Relaxed structures: I4/mmm MoSi2(001) on P4/nmm BaZrN2(001)

8 cells of MoSi2(001) on 5 of BaZrN2(001), with [1-10] along [120]; the film is strained by +2.9% and +2.9% in the plane and −0.5% along its normal. The learned potential PET-MAD placed the film on the substrate, for up to three pairs of terminations. DFT then relaxed up to 6 Å on each side of the interface, with the rest of the substrate held and the rest of the film rigid, and the same atoms of each slab alone.

The interface (30 Ba, 24 Mo, 60 N, 48 Si and 30 Zr atoms), relaxed in r2SCAN+rVV10:
192
Lattice="4.1627 8.3253 0 -8.3253 4.1627 0 0 0 50.4" pbc="T T F"
Ba -4.155 2.078 7.247
Ba 0.007 2.078 7.247
Ba -4.155 6.241 7.247
Ba 0.008 6.241 7.247
Ba -4.155 10.404 7.247
N -6.248 4.157 7.595
N -2.086 4.157 7.595
N 2.077 4.157 7.595
N -2.085 8.32 7.595
N 2.077 8.32 7.595
Zr -6.243 4.161 9.571
Zr -2.081 4.161 9.571
Zr -6.243 8.323 9.571
Zr -2.081 8.323 9.571
Zr 2.082 8.323 9.571
N -2.082 2.079 10.307
N -4.16 4.159 10.305
N 0.002 4.159 10.305
N -6.244 6.242 10.307
N -2.082 6.242 10.307
N 2.081 6.242 10.307
N -4.16 8.322 10.305
N 0.002 8.322 10.305
N -2.082 10.404 10.307
N -4.16 12.485 10.305
Zr -4.163 2.081 11.028
Zr 0 2.081 11.028
Zr -4.163 6.244 11.028
Zr 0 6.244 11.028
Zr -4.163 10.406 11.028
N -4.163 2.081 13.018
N 0 2.081 13.018
N -4.163 6.244 13.018
N 0 6.244 13.018
N -4.163 10.407 13.018
Ba -6.244 4.163 13.2
Ba -2.081 4.163 13.2
Ba 2.081 4.163 13.2
Ba -2.081 8.325 13.2
Ba 2.081 8.325 13.2
Ba -4.163 2.081 15.745
Ba 0 2.081 15.745
Ba -4.163 6.244 15.745
Ba 0 6.244 15.745
Ba -4.163 10.407 15.745
N -6.244 4.163 15.928
N -2.081 4.163 15.928
N 2.081 4.163 15.928
N -2.081 8.325 15.928
N 2.081 8.325 15.928
Zr -6.244 4.163 17.919
Zr -2.081 4.163 17.919
Zr 2.081 4.163 17.919
Zr -2.081 8.325 17.919
Zr 2.081 8.325 17.919
N 0 0 18.654
N -2.081 2.081 18.654
N -4.163 4.163 18.654
N 0 4.163 18.654
N -6.244 6.244 18.654
N -2.081 6.244 18.654
N 2.081 6.244 18.654
N -4.163 8.325 18.654
N 0 8.325 18.654
N -2.081 10.407 18.654
Zr -4.163 2.081 19.387
Zr 0 2.081 19.387
Zr -4.163 6.244 19.387
Zr 0 6.244 19.387
Zr -4.163 10.407 19.387
N -4.163 2.081 21.379
N 0 2.081 21.379
N -4.163 6.244 21.379
N 0 6.244 21.379
N -4.163 10.407 21.379
Ba -6.244 4.163 21.562
Ba -2.081 4.163 21.562
Ba 2.081 4.163 21.562
Ba -2.081 8.325 21.562
Ba 2.081 8.325 21.562
Ba -4.163 2.081 24.107
Ba 0 2.081 24.107
Ba -4.163 6.244 24.107
Ba 0 6.244 24.107
Ba -4.163 10.407 24.107
N -6.244 4.163 24.289
N -2.081 4.163 24.289
N 2.081 4.163 24.289
N -2.081 8.325 24.289
N 2.081 8.325 24.289
Zr -6.246 4.166 26.291
Zr -2.085 4.158 26.29
Zr -6.242 8.324 26.291
Zr -2.085 8.325 26.288
Zr 2.087 8.328 26.287
N -2.084 2.079 27.003
N -4.168 4.168 27.007
N -0.003 4.166 26.984
N -6.233 6.249 27.006
N -2.087 6.24 26.991
N 2.086 6.246 26.994
N -4.162 8.32 27.001
N 0.002 8.324 26.973
N -2.089 10.407 26.981
N -4.158 12.484 27.01
Zr 0.007 2.085 27.749
Zr -0.001 6.25 27.732
Zr -0.013 10.405 27.741
Zr -4.151 6.244 27.769
Zr -4.167 10.397 27.758
N 0.034 2.143 29.704
N -4.136 6.276 29.745
N -0.021 6.269 29.694
N -0.066 10.344 29.698
N -4.129 10.365 29.725
Ba -6.251 4.084 30.118
Ba -1.927 4.258 30.112
Ba 1.932 8.326 30.067
Ba -6.197 8.214 30.15
Ba -2.125 8.385 30.189
Si 0.545 4.41 33.129
Si -6.704 5.488 33.136
Si -3.603 6.44 33.072
Si -0.398 7.453 33.107
Si -4.571 9.632 33.086
Si -1.448 10.607 33.108
Si -2.574 3.283 33.171
Si 2.743 8.55 33.192
Mo -0.455 2.312 34.331
Mo -4.608 4.373 34.303
Mo -1.501 5.417 34.296
Mo 1.66 6.462 34.308
Mo -5.651 7.516 34.285
Mo -2.52 8.54 34.27
Mo 0.61 9.557 34.319
Mo -3.545 11.685 34.311
Si -2.538 3.338 35.591
Si 0.596 4.393 35.574
Si -6.679 5.439 35.577
Si -3.572 6.468 35.558
Si -0.446 7.488 35.566
Si 2.695 8.538 35.6
Si -4.587 9.585 35.561
Si -1.478 10.611 35.567
Si -2.522 8.541 36.847
Si -0.44 2.303 36.86
Si -4.606 4.382 36.854
Si -1.485 5.423 36.853
Si 1.643 6.46 36.855
Si -5.642 7.506 36.85
Si 0.598 9.579 36.857
Si -3.556 11.665 36.856
Mo -2.521 3.34 38.143
Mo 0.601 4.381 38.143
Mo -6.684 5.421 38.143
Mo -3.562 6.462 38.143
Mo -0.44 7.503 38.143
Mo 2.682 8.543 38.143
Mo -4.603 9.584 38.143
Mo -1.481 10.625 38.143
Si -0.441 2.299 39.408
Si -4.603 4.381 39.408
Si -1.481 5.421 39.408
Si 1.641 6.462 39.408
Si -5.644 7.503 39.408
Si -2.522 8.543 39.408
Si 0.6 9.584 39.408
Si -3.562 11.665 39.408
Si -2.518 3.34 40.689
Si 0.604 4.381 40.689
Si -6.68 5.422 40.689
Si -3.558 6.462 40.689
Si -0.436 7.503 40.689
Si 2.686 8.544 40.689
Si -4.599 9.584 40.689
Si -1.477 10.625 40.689
Mo -0.436 2.3 41.957
Mo -4.599 4.381 41.957
Mo -1.477 5.421 41.957
Mo 1.645 6.462 41.957
Mo -5.64 7.503 41.957
Mo -2.518 8.543 41.957
Mo 0.604 9.584 41.957
Mo -3.558 11.665 41.957
Si -2.516 3.339 43.15
Si 0.606 4.379 43.15
Si -6.678 5.42 43.15
Si -3.557 6.461 43.15
Si -0.434 7.501 43.15
Si 2.687 8.542 43.15
Si -4.597 9.583 43.15
Si -1.475 10.623 43.15

The strained slab of I4/mmm MoSi2(001) alone (24 Mo and 48 Si atoms), relaxed in r2SCAN+rVV10:
72
Lattice="4.1627 8.3253 0 -8.3253 4.1627 0 0 0 23.04" pbc="T T F"
Si -2.524 3.341 6.518
Si 0.598 4.382 6.518
Si -6.686 5.423 6.518
Si -3.565 6.463 6.518
Si -0.442 7.504 6.518
Si 2.68 8.545 6.518
Si -4.605 9.586 6.518
Si -1.483 10.626 6.518
Mo -0.443 2.301 7.683
Mo -4.605 4.382 7.683
Mo -1.483 5.423 7.683
Mo 1.639 6.463 7.683
Mo -5.646 7.504 7.682
Mo -2.524 8.545 7.683
Mo 0.598 9.585 7.683
Mo -3.564 11.667 7.683
Si -2.524 3.341 8.962
Si 0.598 4.382 8.962
Si -6.686 5.423 8.962
Si -3.564 6.463 8.962
Si -0.443 7.504 8.962
Si 2.68 8.545 8.962
Si -4.605 9.585 8.962
Si -1.483 10.626 8.962
Si -0.442 2.301 10.236
Si -4.605 4.382 10.236
Si -1.483 5.423 10.236
Si 1.639 6.463 10.236
Si -5.646 7.504 10.236
Si -2.524 8.545 10.236
Si 0.598 9.585 10.236
Si -3.564 11.667 10.236
Mo -2.523 3.341 11.525
Mo 0.598 4.382 11.525
Mo -6.686 5.423 11.525
Mo -3.564 6.463 11.525
Mo -0.442 7.504 11.525
Mo 2.68 8.545 11.525
Mo -4.605 9.585 11.525
Mo -1.483 10.626 11.525
Si -0.443 2.3 12.79
Si -4.605 4.382 12.79
Si -1.483 5.423 12.79
Si 1.639 6.463 12.79
Si -5.646 7.504 12.79
Si -2.524 8.544 12.79
Si 0.598 9.585 12.79
Si -3.565 11.666 12.79
Si -2.52 3.342 14.071
Si 0.602 4.382 14.071
Si -6.682 5.423 14.071
Si -3.56 6.464 14.071
Si -0.438 7.504 14.071
Si 2.684 8.545 14.071
Si -4.601 9.586 14.071
Si -1.479 10.626 14.071
Mo -0.439 2.301 15.339
Mo -4.601 4.382 15.339
Mo -1.479 5.423 15.339
Mo 1.643 6.463 15.339
Mo -5.642 7.504 15.339
Mo -2.52 8.545 15.339
Mo 0.602 9.585 15.339
Mo -3.561 11.667 15.339
Si -2.518 3.34 16.532
Si 0.604 4.38 16.532
Si -6.681 5.421 16.532
Si -3.559 6.462 16.532
Si -0.437 7.503 16.532
Si 2.685 8.543 16.532
Si -4.599 9.584 16.532
Si -1.477 10.624 16.532
